Relaxed structures from a DFT study of these cases:
- HfCl4 adsorbed on a full inhibitor layer of bis(dimethylamino)dimethylsilane (bound by SiMe2(NMe2)2 → SiC4H12N* + C2H6N*; 1.3 per nm²), less one molecule per cell, on bare W(110)
- the reaction [C2H6N]* + HfCl4 → Cl* + [C2H6N]HfCl3 at a full inhibitor layer of bis(dimethylamino)dimethylsilane (bound by SiMe2(NMe2)2 → SiC4H12N* + C2H6N*; 1.3 per nm²) on bare W(110)
- the reaction HfCl4 → HfCl3* + Cl* at a full inhibitor layer of bis(dimethylamino)dimethylsilane (bound by SiMe2(NMe2)2 → SiC4H12N* + C2H6N*; 1.3 per nm²), less one molecule per cell, on bare W(110)
- HfCl4 adsorbed on a full inhibitor layer of bis(dimethylamino)dimethylsilane (bound by SiMe2(NMe2)2 → SiC4H12N* + C2H6N*; 1.3 per nm²) on bare W(110)
- the reaction HfCl4 → HfCl3* + Cl* at a full inhibitor layer of bis(dimethylamino)dimethylsilane (bound by SiMe2(NMe2)2 → SiC4H12N* + C2H6N*; 1.3 per nm²) on bare W(110)

They can include metastable forms and reference structures, such as a clean host or a free molecule. Learned potentials proposed many of the starting structures, and made any amorphous part.

A slab (C12Cl4H36HfN4Si2W84), relaxed in r2SCAN+rVV10 with the first 42 atoms held:
143
Lattice="12.9382 0 0 -5.9863 11.47 0 0 0 30" pbc="T T F"
W 3.862 0.273 6
W 11.586 0.819 6
W 6.373 1.365 6
W 1.159 1.912 6
W 8.883 2.458 6
W 3.669 3.004 6
W -1.545 3.55 6
W 6.179 4.096 6
W 0.965 4.643 6
W 8.69 5.189 6
W 3.476 5.735 6
W -1.738 6.281 6
W 5.986 6.827 6
W 0.772 7.374 6
W 8.497 7.92 6
W 3.283 8.466 6
W -1.931 9.012 6
W 5.793 9.558 6
W 0.579 10.104 6
W -4.635 10.651 6
W 3.09 11.197 6
W 0 0 8.235
W 7.724 0.546 8.235
W 2.51 1.092 8.235
W 10.235 1.639 8.235
W 5.021 2.185 8.235
W -0.193 2.731 8.235
W 7.531 3.277 8.235
W 2.317 3.823 8.235
W 10.042 4.37 8.235
W 4.828 4.916 8.235
W -0.386 5.462 8.235
W 7.338 6.008 8.235
W 2.124 6.554 8.235
W -3.09 7.101 8.235
W 4.635 7.647 8.235
W -0.579 8.193 8.235
W 7.145 8.739 8.235
W 1.931 9.285 8.235
W -3.283 9.832 8.235
W 4.441 10.378 8.235
W -0.772 10.924 8.235
W 3.871 0.271 10.449
W 11.575 0.797 10.473
W 6.38 1.379 10.497
W 1.152 1.931 10.463
W 8.874 2.443 10.479
W 3.668 2.993 10.48
W -1.544 3.551 10.45
W 6.183 4.099 10.49
W 0.972 4.644 10.476
W 8.69 5.197 10.483
W 3.469 5.717 10.478
W -1.727 6.298 10.475
W 5.988 6.835 10.46
W 0.787 7.383 10.463
W 8.485 7.909 10.475
W 3.298 8.479 10.469
W -1.931 9.003 10.473
W 5.79 9.556 10.469
W 0.573 10.107 10.475
W -4.639 10.65 10.463
W 3.075 11.19 10.488
W 2.506 1.09 12.636
W 10.237 1.637 12.591
W -0.198 2.698 12.6
W 10.097 4.379 12.579
W 4.789 4.92 12.586
W -0.358 5.455 12.586
W 2.109 6.582 12.612
W 4.644 7.636 12.594
W 7.161 8.71 12.623
W -3.309 9.857 12.593
W -0.793 10.93 12.584
W -5.982 11.462 12.608
W 7.724 0.581 12.74
W 5.002 2.201 12.699
W 7.489 3.312 12.702
W 7.423 6.018 12.705
W -3.043 7.09 12.726
W -0.602 8.222 12.732
W 1.909 9.279 12.656
W 2.293 3.834 12.803
W 4.466 10.375 12.783
N 7.581 4.68 14.458
N -1.844 7.702 14.486
H 9.72 4.411 14.737
H 7.636 1.412 14.769
H -2.759 9.625 14.798
Si 3.023 1.996 14.924
H 5.528 4.785 14.919
H -1.078 5.758 14.86
Si 2.551 10.36 14.874
H 5.611 2.435 14.98
H 0.286 2.648 15.099
N 2.173 3.64 15.085
N 4.398 10.438 15.052
H 10.574 1.072 15.262
C 8.79 4.682 15.274
H 4.536 8.335 15.306
C 6.494 4.906 15.418
C -1.286 6.693 15.4
C -2.344 8.773 15.361
C 7.879 0.574 15.472
H 0.245 4.385 15.488
H 3.801 4.906 15.55
H 6.053 9.222 15.535
H 12.049 0.151 15.551
C 4.767 2.166 15.641
C 0.812 3.464 15.617
C 10.964 0.15 15.702
H 8.96 5.656 15.746
C 4.973 9.251 15.714
H 2.211 5.631 15.755
H 6.546 5.922 15.828
C 2.789 4.708 15.885
H -0.362 7.053 15.868
H 6.955 0.379 16.017
H -3.136 8.394 16.02
H -1.535 9.193 15.976
H 1.2 0.687 16.114
H 5.005 1.187 16.062
H 8.7 3.904 16.056
H 8.601 1.026 16.157
H 6.537 4.186 16.245
H -2.001 6.436 16.194
H 2.3 8.212 16.178
C 2.251 0.915 16.286
C 1.974 9.245 16.298
H 0.881 9.252 16.295
H -3.192 11.438 16.306
H 4.775 2.899 16.452
H 0.846 3.21 16.684
H 10.753 0.144 16.782
H 4.781 9.283 16.795
H 2.798 4.442 16.951
H 2.361 1.388 17.27
H 2.319 9.626 17.267
Cl 11.039 3.324 17.679
Cl 7.43 2.602 18.61
Cl 8.696 6.202 18.604
Hf 9.24 3.988 18.963
Cl 9.856 3.781 21.168

A slab (C12H36N4Si2W84), relaxed in r2SCAN+rVV10 with the first 42 atoms held:
138
Lattice="12.9382 0 0 -5.9863 11.47 0 0 0 25" pbc="T T F"
W 3.862 0.273 6
W 11.586 0.819 6
W 6.373 1.365 6
W 1.159 1.912 6
W 8.883 2.458 6
W 3.669 3.004 6
W -1.545 3.55 6
W 6.179 4.096 6
W 0.965 4.643 6
W 8.69 5.189 6
W 3.476 5.735 6
W -1.738 6.281 6
W 5.986 6.827 6
W 0.772 7.374 6
W 8.497 7.92 6
W 3.283 8.466 6
W -1.931 9.012 6
W 5.793 9.558 6
W 0.579 10.104 6
W -4.635 10.651 6
W 3.09 11.197 6
W 0 0 8.235
W 7.724 0.546 8.235
W 2.51 1.092 8.235
W 10.235 1.639 8.235
W 5.021 2.185 8.235
W -0.193 2.731 8.235
W 7.531 3.277 8.235
W 2.317 3.823 8.235
W 10.042 4.37 8.235
W 4.828 4.916 8.235
W -0.386 5.462 8.235
W 7.338 6.008 8.235
W 2.124 6.554 8.235
W -3.09 7.101 8.235
W 4.635 7.647 8.235
W -0.579 8.193 8.235
W 7.145 8.739 8.235
W 1.931 9.285 8.235
W -3.283 9.832 8.235
W 4.441 10.378 8.235
W -0.772 10.924 8.235
W 3.871 0.271 10.447
W -1.544 3.551 10.449
W 11.574 0.797 10.472
W 6.38 1.38 10.497
W 1.151 1.932 10.462
W 8.874 2.443 10.479
W 3.668 2.993 10.48
W 6.184 4.1 10.492
W 0.973 4.644 10.476
W 8.689 5.197 10.485
W 3.47 5.717 10.479
W -1.728 6.298 10.474
W 5.988 6.835 10.462
W 0.787 7.382 10.461
W 8.484 7.908 10.476
W 3.298 8.479 10.469
W -1.932 9.004 10.472
W 5.79 9.556 10.47
W 0.573 10.107 10.474
W -4.64 10.649 10.463
W 3.075 11.19 10.489
W 2.504 1.091 12.634
W 10.235 1.638 12.591
W -0.199 2.698 12.597
W 10.097 4.38 12.578
W 4.791 4.919 12.589
W -0.359 5.456 12.584
W 2.109 6.58 12.612
W 4.644 7.636 12.596
W 7.159 8.711 12.624
W -3.31 9.86 12.593
W -0.794 10.932 12.582
W 6.954 11.461 12.609
W 7.724 0.58 12.737
W 5.004 2.202 12.694
W 7.496 3.314 12.71
W 7.42 6.017 12.715
W -3.044 7.093 12.724
W -0.602 8.225 12.727
W 1.909 9.277 12.655
W 2.294 3.833 12.805
W 4.464 10.377 12.785
N 7.607 4.675 14.468
N -1.841 7.714 14.482
H 9.764 4.565 14.715
H 7.627 1.397 14.787
H -2.75 9.64 14.789
Si 2.99 1.979 14.933
H 5.556 4.714 14.948
H -1.056 5.781 14.852
Si 2.544 10.35 14.876
H 5.573 2.397 15
H 0.257 2.656 15.076
N 2.152 3.629 15.089
N 4.39 10.451 15.054
H 10.53 1.087 15.255
C 8.821 4.677 15.287
H 4.556 8.352 15.32
C 6.521 4.841 15.443
C -1.277 6.709 15.396
C -2.34 8.787 15.354
H 12.022 0.192 15.544
C 7.848 0.552 15.486
H 0.227 4.394 15.462
H 6.06 9.26 15.541
C 0.781 3.467 15.603
H 3.791 4.875 15.563
C 10.938 0.174 15.699
C 4.728 2.136 15.662
C 4.981 9.275 15.723
H 2.21 5.62 15.761
H 8.922 5.621 15.838
C 2.775 4.69 15.893
H 6.555 5.843 15.888
H -0.357 7.077 15.866
H 6.906 0.34 15.993
H 8.802 3.841 16.001
H -3.134 8.413 16.012
H -1.529 9.206 15.968
H 1.148 0.685 16.109
H 4.958 1.153 16.078
H 8.544 0.993 16.203
H 6.591 4.094 16.244
H -1.992 6.443 16.186
H 2.318 8.192 16.167
C 2.199 0.906 16.29
H 0.892 9.219 16.3
C 1.984 9.221 16.296
H -3.252 11.424 16.313
H 4.745 2.866 16.476
H 0.793 3.212 16.671
H 10.729 0.169 16.778
H 4.79 9.312 16.803
H 2.775 4.422 16.959
H 2.305 1.377 17.275
H 2.332 9.597 17.265

A slab (C12Cl4H36HfN4Si2W84), relaxed in r2SCAN+rVV10 with the first 42 atoms held:
143
Lattice="12.9382 0 0 -5.9863 11.47 0 0 0 30" pbc="T T F"
W 3.862 0.273 6
W 11.586 0.819 6
W 6.373 1.365 6
W 1.159 1.912 6
W 8.883 2.458 6
W 3.669 3.004 6
W -1.545 3.55 6
W 6.179 4.096 6
W 0.965 4.643 6
W 8.69 5.189 6
W 3.476 5.735 6
W -1.738 6.281 6
W 5.986 6.827 6
W 0.772 7.374 6
W 8.497 7.92 6
W 3.283 8.466 6
W -1.931 9.012 6
W 5.793 9.558 6
W 0.579 10.104 6
W -4.635 10.651 6
W 3.09 11.197 6
W 0 0 8.235
W 7.724 0.546 8.235
W 2.51 1.092 8.235
W 10.235 1.639 8.235
W 5.021 2.185 8.235
W -0.193 2.731 8.235
W 7.531 3.277 8.235
W 2.317 3.823 8.235
W 10.042 4.37 8.235
W 4.828 4.916 8.235
W -0.386 5.462 8.235
W 7.338 6.008 8.235
W 2.124 6.554 8.235
W -3.09 7.101 8.235
W 4.635 7.647 8.235
W -0.579 8.193 8.235
W 7.145 8.739 8.235
W 1.931 9.285 8.235
W -3.283 9.832 8.235
W 4.441 10.378 8.235
W -0.772 10.924 8.235
W 6.389 1.36 10.422
W 3.871 0.287 10.462
W 11.586 0.826 10.479
W 1.171 1.912 10.509
W 8.874 2.451 10.469
W 3.657 3.007 10.488
W -1.547 3.534 10.471
W 6.197 4.119 10.477
W 0.958 4.619 10.482
W 8.694 5.209 10.47
W 3.47 5.725 10.468
W -1.733 6.28 10.476
W 5.984 6.839 10.472
W 0.781 7.37 10.462
W 8.474 7.89 10.485
W 3.286 8.484 10.465
W -1.94 8.997 10.47
W 5.81 9.563 10.462
W 0.576 10.095 10.476
W -4.623 10.653 10.469
W 3.089 11.2 10.483
W -3.276 9.838 12.536
W 7.65 0.544 12.638
W 5.043 2.199 12.612
W 7.526 3.319 12.575
W 10.062 4.388 12.58
W 4.856 4.968 12.607
W -0.365 5.431 12.583
W 2.124 6.552 12.57
W 4.611 7.696 12.592
W 7.08 8.737 12.64
W -0.799 10.915 12.595
W 0.014 0.008 12.665
W 2.573 1.125 12.748
W 10.181 1.673 12.711
W -3.031 7.067 12.715
W -0.624 8.204 12.688
W 1.888 9.244 12.699
W 4.375 10.439 12.706
W -0.188 2.683 12.762
W 2.366 3.84 12.772
W 7.398 6.038 12.909
N -1.768 7.619 14.475
H 1.924 0.562 14.648
H 7.176 1.164 14.592
H 5.128 4.75 14.614
H 1.245 8.506 14.647
H -0.895 5.674 14.775
Cl 7.302 10.048 14.82
Si 2.914 10.561 14.836
Si 3.964 2.306 14.898
N 7.529 6.058 14.91
H -2.654 9.52 14.855
N 3.163 3.966 15.096
H 3.853 5.974 15.127
Hf 11.639 0.666 15.176
Cl 9.774 2.311 15.181
Cl -0.201 2.929 15.186
H 9.309 4.953 15.162
C 7.504 0.327 15.27
C 4.225 4.956 15.253
C -1.153 6.592 15.331
H 5.825 7.23 15.261
C 2.655 1.019 15.37
C -2.235 8.664 15.399
C 1.971 8.963 15.379
H 0.614 11.224 15.478
H 2.631 8.143 15.656
H 4.927 8.931 15.701
H 3.187 0.165 15.794
C 8.498 5.374 15.752
C 6.675 6.825 15.804
H -0.244 6.977 15.809
H -1.407 9.055 16.008
H 7.76 0.916 16.15
H 1.971 1.41 16.124
H 1.638 5.054 16.083
H -1.841 6.256 16.115
H -3.01 8.274 16.071
H 4.683 4.873 16.247
H 7.232 7.661 16.246
H 1.317 9.226 16.219
C 2.294 4.199 16.273
H 8.018 4.561 16.315
N 4.095 10.776 16.28
H 5.981 2.797 16.351
C 5.063 2.214 16.451
H 1.683 3.339 16.504
H 8.923 6.072 16.487
H 6.321 6.199 16.635
C 4.691 9.465 16.62
H 5.344 1.181 16.65
H 2.911 4.424 17.15
H 3.986 8.871 17.211
H 5.603 9.611 17.202
H 4.502 2.578 17.32
Cl -0.212 0.598 17.395
H 9.3 0.919 17.434
C 3.552 11.333 17.54
H 2.651 10.788 17.845
H 4.306 11.24 18.321

A slab (C12Cl4H36HfN4Si2W84), relaxed in r2SCAN+rVV10 with the first 42 atoms held:
143
Lattice="12.9382 0 0 -5.9863 11.47 0 0 0 30" pbc="T T F"
W 3.862 0.273 6
W 11.586 0.819 6
W 6.373 1.365 6
W 1.159 1.912 6
W 8.883 2.458 6
W 3.669 3.004 6
W -1.545 3.55 6
W 6.179 4.096 6
W 0.965 4.643 6
W 8.69 5.189 6
W 3.476 5.735 6
W -1.738 6.281 6
W 5.986 6.827 6
W 0.772 7.374 6
W 8.497 7.92 6
W 3.283 8.466 6
W -1.931 9.012 6
W 5.793 9.558 6
W 0.579 10.104 6
W -4.635 10.651 6
W 3.09 11.197 6
W 0 0 8.235
W 7.724 0.546 8.235
W 2.51 1.092 8.235
W 10.235 1.639 8.235
W 5.021 2.185 8.235
W -0.193 2.731 8.235
W 7.531 3.277 8.235
W 2.317 3.823 8.235
W 10.042 4.37 8.235
W 4.828 4.916 8.235
W -0.386 5.462 8.235
W 7.338 6.008 8.235
W 2.124 6.554 8.235
W -3.09 7.101 8.235
W 4.635 7.647 8.235
W -0.579 8.193 8.235
W 7.145 8.739 8.235
W 1.931 9.285 8.235
W -3.283 9.832 8.235
W 4.441 10.378 8.235
W -0.772 10.924 8.235
W 6.388 1.365 10.427
W 3.869 0.284 10.461
W 11.574 0.813 10.489
W 1.172 1.905 10.501
W 8.881 2.466 10.477
W 3.662 3 10.478
W -1.543 3.537 10.483
W 6.198 4.124 10.481
W 0.961 4.62 10.47
W 8.69 5.214 10.471
W 3.476 5.722 10.466
W -1.733 6.278 10.487
W 5.984 6.841 10.47
W 0.784 7.37 10.451
W 8.474 7.89 10.492
W 3.288 8.484 10.462
W -1.935 8.995 10.461
W 5.806 9.559 10.47
W 0.573 10.097 10.471
W -4.63 10.653 10.466
W 3.077 11.2 10.479
W -3.272 9.833 12.523
W 7.646 0.552 12.638
W 5.045 2.212 12.618
W 7.547 3.318 12.581
W 10.073 4.375 12.622
W 4.855 4.949 12.604
W -0.304 5.477 12.592
W 2.128 6.538 12.567
W 4.614 7.669 12.596
W 7.075 8.725 12.648
W -0.801 10.936 12.582
W 0.005 0.005 12.681
W 2.565 1.121 12.745
W 10.16 1.632 12.726
W -0.195 2.646 12.7
W -3.042 7.087 12.722
W -0.651 8.219 12.695
W 1.872 9.235 12.696
W 4.343 10.421 12.725
W 2.349 3.826 12.766
W 7.383 6.036 12.916
Cl -1.101 4.179 14.495
N -1.862 7.887 14.5
H 1.244 8.341 14.563
H -3.012 9.737 14.606
H 2.033 0.397 14.689
H 7.24 1.126 14.666
Si 3.82 2.377 14.836
N 7.434 5.955 14.92
Cl 7.272 9.975 14.904
Si 2.853 10.46 14.868
N 2.807 3.914 15.03
H 4.621 5.024 14.959
Hf 11.44 0.303 15.114
H 9.183 4.81 15.202
H -0.451 6.462 15.194
H 5.696 7.08 15.232
C -2.48 8.995 15.227
C 7.488 0.262 15.338
Cl 9.85 2.127 15.313
H 3.162 5.981 15.312
C 1.881 8.867 15.335
C 2.699 0.956 15.394
C 3.652 5.019 15.488
H 0.563 11.194 15.484
C -1.269 7.064 15.577
H 0.983 3.056 15.668
H 2.539 8.08 15.697
H 3.362 0.197 15.811
C 8.371 5.244 15.778
C 6.514 6.651 15.805
H 4.824 8.723 15.783
H -1.723 9.583 15.767
H -3.225 8.628 15.946
C 1.676 3.835 15.967
H 1.148 4.793 15.974
H -2.009 6.412 16.052
H 1.152 9.137 16.104
H 1.993 1.276 16.16
H 5.798 3.189 16.187
H 7.732 0.803 16.252
C 5.004 2.454 16.323
H 7.859 4.436 16.32
H 7.03 7.458 16.342
H -0.853 7.722 16.349
N 4.005 10.56 16.389
H 5.467 1.478 16.46
H 8.791 5.925 16.532
H 3.884 4.916 16.556
H 6.11 5.962 16.562
C 4.592 9.248 16.708
H 2.03 3.623 16.984
Cl -0.336 1.019 17.141
H 4.44 2.69 17.234
H 3.893 8.643 17.298
H 5.512 9.375 17.286
H 9.269 0.733 17.527
C 3.52 11.15 17.65
H 2.633 10.615 18.011
H 4.308 11.078 18.403

A slab (C12Cl4H36HfN4Si2W84), relaxed in r2SCAN+rVV10 with the first 42 atoms held:
143
Lattice="12.9382 0 0 -5.9863 11.47 0 0 0 30" pbc="T T F"
W 3.862 0.273 6
W 11.586 0.819 6
W 6.373 1.365 6
W 1.159 1.912 6
W 8.883 2.458 6
W 3.669 3.004 6
W -1.545 3.55 6
W 6.179 4.096 6
W 0.965 4.643 6
W 8.69 5.189 6
W 3.476 5.735 6
W -1.738 6.281 6
W 5.986 6.827 6
W 0.772 7.374 6
W 8.497 7.92 6
W 3.283 8.466 6
W -1.931 9.012 6
W 5.793 9.558 6
W 0.579 10.104 6
W -4.635 10.651 6
W 3.09 11.197 6
W 0 0 8.235
W 7.724 0.546 8.235
W 2.51 1.092 8.235
W 10.235 1.639 8.235
W 5.021 2.185 8.235
W -0.193 2.731 8.235
W 7.531 3.277 8.235
W 2.317 3.823 8.235
W 10.042 4.37 8.235
W 4.828 4.916 8.235
W -0.386 5.462 8.235
W 7.338 6.008 8.235
W 2.124 6.554 8.235
W -3.09 7.101 8.235
W 4.635 7.647 8.235
W -0.579 8.193 8.235
W 7.145 8.739 8.235
W 1.931 9.285 8.235
W -3.283 9.832 8.235
W 4.441 10.378 8.235
W -0.772 10.924 8.235
W 3.868 0.266 10.454
W 11.575 0.804 10.47
W 6.376 1.375 10.489
W 1.154 1.936 10.461
W 8.878 2.449 10.473
W 3.669 2.989 10.479
W -1.544 3.552 10.459
W 6.185 4.106 10.491
W 0.974 4.646 10.472
W 8.684 5.193 10.502
W 3.47 5.715 10.475
W -1.728 6.284 10.462
W 5.995 6.841 10.472
W 0.781 7.38 10.468
W 8.489 7.911 10.49
W 3.301 8.476 10.471
W -1.93 9.008 10.464
W 5.784 9.565 10.459
W 0.576 10.11 10.46
W -4.64 10.649 10.463
W 3.077 11.19 10.487
W 2.497 1.095 12.647
W 10.231 1.637 12.598
W -0.194 2.721 12.591
W 10.083 4.38 12.597
W 4.802 4.93 12.591
W -0.391 5.487 12.611
W 2.109 6.574 12.614
W 4.633 7.639 12.594
W -0.574 8.202 12.635
W 7.173 8.755 12.633
W -3.253 9.879 12.62
W -0.773 10.917 12.595
W -5.958 11.465 12.596
W 7.722 0.568 12.677
W 5.003 2.205 12.685
W 7.498 3.275 12.707
W -3.042 7.14 12.671
W 1.956 9.292 12.676
W 2.29 3.841 12.805
W 7.369 5.958 12.781
W 4.454 10.382 12.787
N 7.649 4.503 14.479
Cl 8.151 7.525 14.624
H 9.844 4.546 14.666
Si 2.88 2.026 14.969
H 5.625 4.469 15.035
Si 2.671 10.195 14.964
N 4.474 10.662 15.04
H 10.057 1.281 15.069
H 5.459 2.256 15.103
H 0.164 2.914 15.067
N 2.136 3.73 15.069
H 7.573 1.072 15.164
C 8.893 4.477 15.245
H 11.751 0.826 15.358
H 0.267 4.663 15.383
H 5.223 8.718 15.446
C 6.599 4.593 15.505
H 3.863 4.863 15.533
C 10.715 0.545 15.558
C 0.751 3.698 15.569
H 6.394 10.023 15.623
H 2.337 5.725 15.701
C 7.72 0.162 15.772
C 4.596 2.052 15.757
H 8.961 3.562 15.843
C 5.35 9.742 15.795
C 2.832 4.761 15.856
H 8.957 5.343 15.917
H -0.72 7.866 15.863
H -2.779 9.224 15.892
H 6.64 5.567 16.006
H 3.208 7.992 16.025
H 0.736 11.253 16.007
H 0.861 0.936 16.056
H 4.748 1.038 16.138
H 1.501 8.367 16.116
H 2.336 0 16.228
C 2.497 8.794 16.223
C 1.928 1.012 16.258
H 6.723 3.808 16.261
H 10.527 0.598 16.638
H 4.665 2.749 16.597
H 0.729 3.487 16.645
H 8.198 0.484 16.704
H 2.803 4.515 16.926
H 5.13 9.795 16.869
C -0.809 7.82 16.958
C -2.873 9.061 16.974
H -3.933 9.031 17.229
H 2.075 1.415 17.268
H -0.3 6.908 17.291
H 2.622 9.145 17.254
N -2.209 7.828 17.356
H -0.283 8.678 17.394
H -2.412 9.915 17.487
Cl -1.871 4.342 17.897
Hf -2.782 6.395 18.573
Cl 7.831 6.444 18.666
Cl -1.865 6.954 20.638

A slab (C10ClH30N3Si2W84), relaxed in r2SCAN+rVV10 with the first 42 atoms held:
130
Lattice="12.9382 0 0 -5.9863 11.47 0 0 0 30" pbc="T T F"
W 3.862 0.273 6
W 11.586 0.819 6
W 6.373 1.365 6
W 1.159 1.912 6
W 8.883 2.458 6
W 3.669 3.004 6
W -1.545 3.55 6
W 6.179 4.096 6
W 0.965 4.643 6
W 8.69 5.189 6
W 3.476 5.735 6
W -1.738 6.281 6
W 5.986 6.827 6
W 0.772 7.374 6
W 8.497 7.92 6
W 3.283 8.466 6
W -1.931 9.012 6
W 5.793 9.558 6
W 0.579 10.104 6
W -4.635 10.651 6
W 3.09 11.197 6
W 0 0 8.235
W 7.724 0.546 8.235
W 2.51 1.092 8.235
W 10.235 1.639 8.235
W 5.021 2.185 8.235
W -0.193 2.731 8.235
W 7.531 3.277 8.235
W 2.317 3.823 8.235
W 10.042 4.37 8.235
W 4.828 4.916 8.235
W -0.386 5.462 8.235
W 7.338 6.008 8.235
W 2.124 6.554 8.235
W -3.09 7.101 8.235
W 4.635 7.647 8.235
W -0.579 8.193 8.235
W 7.145 8.739 8.235
W 1.931 9.285 8.235
W -3.283 9.832 8.235
W 4.441 10.378 8.235
W -0.772 10.924 8.235
W 3.869 0.267 10.455
W 11.575 0.802 10.47
W 6.375 1.376 10.491
W 1.151 1.933 10.463
W 8.875 2.444 10.474
W 3.668 2.99 10.479
W -1.543 3.551 10.455
W 6.184 4.108 10.49
W 0.972 4.644 10.472
W 8.684 5.194 10.498
W 3.469 5.715 10.476
W -1.729 6.283 10.458
W 5.994 6.841 10.472
W 0.779 7.378 10.461
W 8.489 7.909 10.489
W 3.3 8.475 10.47
W -1.931 9.009 10.461
W 5.784 9.564 10.46
W 0.58 10.118 10.467
W -4.642 10.649 10.463
W 3.077 11.19 10.482
W 2.493 1.094 12.646
W 10.247 1.627 12.587
W -0.197 2.716 12.596
W 10.086 4.371 12.593
W 4.801 4.931 12.591
W -0.39 5.484 12.605
W 2.104 6.577 12.613
W 4.633 7.631 12.597
W -0.583 8.2 12.626
W 7.175 8.752 12.635
W -3.255 9.88 12.619
W -0.778 10.92 12.597
W -5.967 11.461 12.608
W 7.729 0.57 12.742
W 5.002 2.207 12.682
W 7.503 3.292 12.692
W -3.044 7.136 12.661
W 1.92 9.288 12.651
W 2.288 3.84 12.803
W 7.37 5.966 12.788
W 4.461 10.371 12.768
N 7.685 4.502 14.488
H 9.867 4.704 14.637
Cl 8.198 7.539 14.629
H 7.652 1.454 14.729
Si 2.524 10.38 14.861
Si 2.892 2.01 14.959
H 5.478 2.266 15.039
H 0.184 2.89 15.09
N 2.15 3.717 15.073
H 5.672 4.466 15.074
N 4.364 10.413 15.052
C 8.949 4.477 15.23
H 10.607 1.036 15.275
H 4.447 8.304 15.283
C 7.874 0.614 15.44
H 0.28 4.644 15.385
C 6.654 4.568 15.53
H 3.882 4.845 15.513
H 12.044 0.062 15.58
C 0.766 3.683 15.581
H 5.978 9.158 15.563
C 10.959 0.101 15.718
C 4.626 2.049 15.706
H 9.092 3.51 15.721
H 2.361 5.709 15.71
C 4.897 9.205 15.713
C 2.856 4.742 15.854
H 6.94 0.439 15.974
H 8.977 5.271 15.989
H 0.922 0.928 16.129
H 4.787 1.035 16.08
H 8.602 1.055 16.126
H 6.708 5.53 16.055
H 2.194 8.237 16.149
H 0.792 9.299 16.229
H 2.408 -0.001 16.287
C 1.994 1.01 16.297
H 6.785 3.761 16.262
C 1.883 9.275 16.261
H 4.706 2.745 16.546
H 0.754 3.481 16.66
H 10.734 0.096 16.794
H 4.677 9.226 16.788
H 2.845 4.491 16.924
H 2.213 9.648 17.237
H 2.168 1.444 17.29

A molecule (C2Cl3H6HfN), relaxed in r2SCAN+rVV10:
13
C2Cl3H6HfN
C -0.342 1.457 -0.721
N 0.004 0.195 -0.098
C 1.437 0.02 0.099
H -1.421 1.537 -0.844
H 0.001 2.299 -0.108
H 0.128 1.546 -1.708
H 1.654 -0.945 0.573
H 1.842 0.801 0.753
H 1.971 0.041 -0.857
Hf -1.061 -1.329 0.551
Cl -0.328 -3.218 -0.605
Cl -0.593 -1.568 2.823
Cl -3.291 -0.837 0.142

A slab (C6Cl4H18HfN2SiW84), relaxed in r2SCAN+rVV10 with the first 42 atoms held:
116
Lattice="12.9382 0 0 -5.9863 11.47 0 0 0 25" pbc="T T F"
W 3.862 0.273 6
W 11.586 0.819 6
W 6.373 1.365 6
W 1.159 1.912 6
W 8.883 2.458 6
W 3.669 3.004 6
W -1.545 3.55 6
W 6.179 4.096 6
W 0.965 4.643 6
W 8.69 5.189 6
W 3.476 5.735 6
W -1.738 6.281 6
W 5.986 6.827 6
W 0.772 7.374 6
W 8.497 7.92 6
W 3.283 8.466 6
W -1.931 9.012 6
W 5.793 9.558 6
W 0.579 10.104 6
W -4.635 10.651 6
W 3.09 11.197 6
W 0 0 8.235
W 7.724 0.546 8.235
W 2.51 1.092 8.235
W 10.235 1.639 8.235
W 5.021 2.185 8.235
W -0.193 2.731 8.235
W 7.531 3.277 8.235
W 2.317 3.823 8.235
W 10.042 4.37 8.235
W 4.828 4.916 8.235
W -0.386 5.462 8.235
W 7.338 6.008 8.235
W 2.124 6.554 8.235
W -3.09 7.101 8.235
W 4.635 7.647 8.235
W -0.579 8.193 8.235
W 7.145 8.739 8.235
W 1.931 9.285 8.235
W -3.283 9.832 8.235
W 4.441 10.378 8.235
W -0.772 10.924 8.235
W 3.861 0.277 10.482
W 11.572 0.801 10.472
W 6.38 1.369 10.503
W 1.152 1.918 10.451
W 8.875 2.442 10.488
W 3.663 2.988 10.479
W -1.541 3.552 10.464
W 6.179 4.082 10.503
W 0.967 4.652 10.465
W 8.685 5.179 10.477
W 3.477 5.73 10.463
W -1.739 6.285 10.465
W 5.99 6.83 10.46
W 0.775 7.379 10.463
W 8.494 7.92 10.474
W 3.299 8.473 10.472
W -1.926 9.017 10.462
W 5.798 9.553 10.464
W 0.593 10.116 10.459
W -4.63 10.66 10.469
W 3.082 11.193 10.478
W 10.238 1.655 12.596
W -0.206 2.755 12.586
W 2.286 3.86 12.611
W 10.072 4.373 12.619
W 4.78 4.922 12.595
W -0.379 5.484 12.634
W 2.118 6.575 12.63
W -3.066 7.074 12.612
W 4.638 7.632 12.602
W -0.571 8.185 12.622
W 7.144 8.706 12.605
W 1.921 9.286 12.632
W -0.756 10.893 12.634
W 6.928 11.457 12.582
W 2.447 1.126 12.672
W 7.493 3.315 12.721
W 7.4 6.006 12.692
W -3.274 9.818 12.716
W 7.729 0.582 12.76
W 4.977 2.155 12.792
W 4.469 10.369 12.762
N 7.496 4.728 14.463
H 7.572 1.414 14.735
H 9.635 4.554 14.782
Si 2.624 10.421 14.85
H 5.397 4.87 14.891
N 4.463 10.448 15.022
Cl 1.811 1.277 15.142
Hf -2.057 11.462 15.053
H 10.73 1.078 15.22
Cl -3.59 9.443 15.198
Cl 4.943 2.242 15.326
C 8.689 4.746 15.324
H 4.575 8.338 15.262
C 7.969 0.632 15.441
C 6.374 4.973 15.387
H 12.162 0.093 15.531
H 6.101 9.211 15.505
C 11.076 0.143 15.666
C 5.02 9.246 15.677
H 8.819 5.718 15.815
H 6.437 5.991 15.787
H 2.411 8.169 15.944
H 8.741 1.17 15.993
H 7.12 0.426 16.095
H 8.615 3.961 16.088
H 0.933 9.124 16.085
C 2.02 9.17 16.123
H 6.379 4.261 16.219
H 10.859 0.154 16.742
H 4.823 9.27 16.755
Cl -0.983 10.688 17.039
H 2.308 9.499 17.129
